Relaxed surfaces of SiMg2O4 (Cmmm)

Miller indices refer to the conventional cell with roughly a = 5.8 Å, b = 8.0 Å, c = 2.8 Å. A slab's termination, or an adsorbate's site, needn't be the most stable one. Unless it was free, the lattice is the bulk crystal's, which may come from another functional.

A (201) slab (10 Mg, 20 O and 5 Si atoms), relaxed in r2SCAN:
35
Lattice="5.7816 0 0 0.0059 5.7816 0 0 0 22.8886" pbc="T T F"
O 3.96 3.956 7.212
O 3.953 1.534 7.335
Mg 5.611 2.845 7.334
O 1.538 3.952 7.335
Mg 2.851 5.608 7.334
O 1.456 1.454 7.57
Si 2.794 2.791 7.592
O 2.656 2.653 9.32
O 2.62 0.112 9.399
Si 1.35 1.348 9.401
Mg 4.276 1.349 9.397
O 0.115 2.62 9.399
Mg 1.354 4.274 9.397
O 0.064 0.064 9.588
O 1.282 1.281 11.246
Si 0 0 11.444
Mg 2.891 0 11.444
O 4.534 1.249 11.444
Mg 0.003 2.891 11.444
O 1.254 4.533 11.444
O 4.506 4.501 11.642
O 5.723 5.717 13.3
Mg 4.434 1.507 13.492
O 5.673 3.162 13.489
Mg 1.512 4.432 13.492
Si 4.438 4.433 13.488
O 3.168 5.67 13.489
O 3.132 3.129 13.569
Si 2.993 2.99 15.297
O 4.332 4.327 15.318
Mg 2.937 0.173 15.555
O 4.249 1.83 15.553
Mg 0.176 2.936 15.555
O 1.834 4.248 15.553
O 1.827 1.826 15.677
